Relaxed crystal structures

Hf2ZrSi2 (Cmmm), relaxed in r2SCAN:
{"group": "Cmmm", "cell": {"a": 9.953, "b": 9.924, "c": 3.686}, "sites": [["Zr", "4g", 0.1736, 0, 0], ["Hf", "4i", 0, 0.3271, 0], ["Hf", "4f", 0.25, 0.25, 0.5], ["Si", "4h", 0.3776, 0, 0.5], ["Si", "4j", 0, 0.1245, 0.5]]}
